Relaxed structures from a DFT study of gaseous SiF3(NiPr2); name: (diisopropylamino)trifluorosilane

They can include metastable forms and fragments. An ion may have rearranged or come apart. Learned potentials proposed many of the starting structures.

The neutral form of SiF3(NiPr2) (6 C, 3 F, 14 H, 1 N and 1 Si atoms, singlet), relaxed in ωB97X-D3(BJ):
25
pbc="F F F"
Si -1.511 1.286 -0.911
F -1.755 1.098 -2.466
F -2.943 1.08 -0.25
F -1.136 2.803 -0.645
C 1.103 -1.503 -1.421
C -0.289 -1.126 -0.91
C -0.841 -2.15 0.087
N -0.317 0.247 -0.366
C 0.53 0.541 0.805
C 1.667 1.501 0.448
C -0.299 1.045 1.989
H 1.452 -0.774 -2.167
H 1.839 -1.539 -0.602
H 1.082 -2.499 -1.89
H -0.961 -1.124 -1.784
H -0.208 -2.222 0.986
H -1.858 -1.872 0.404
H -0.881 -3.151 -0.37
H 0.982 -0.416 1.108
H 2.335 1.652 1.312
H 2.263 1.104 -0.387
H 1.269 2.482 0.148
H -1.094 0.328 2.242
H 0.338 1.19 2.876
H -0.769 2.016 1.763

The cation of SiF3(NiPr2) (6 C, 3 F, 14 H, 1 N and 1 Si atoms, charge +1, doublet), relaxed in ωB97X-D3(BJ):
25
pbc="F F F"
Si -1.709 -0.172 0.965
F -2.206 1.233 1.417
F -2.66 -0.853 -0.066
F -1.477 -1.096 2.198
C -1.298 1.637 -1.468
C -0.122 0.699 -1.211
C -0.046 -0.459 -2.237
N -0.14 0.087 0.118
C 1.145 -0.279 0.721
C 1.247 -1.794 0.954
C 1.321 0.541 2.012
H -1.349 2.443 -0.724
H -1.153 2.099 -2.455
H -2.262 1.106 -1.502
H 0.825 1.262 -1.26
H 0.021 -0.007 -3.237
H 0.842 -1.086 -2.08
H -0.95 -1.083 -2.193
H 1.912 0.025 -0.005
H 2.279 -2.01 1.266
H 1.046 -2.357 0.031
H 0.574 -2.143 1.748
H 2.326 0.335 2.408
H 1.242 1.621 1.818
H 0.592 0.253 2.783
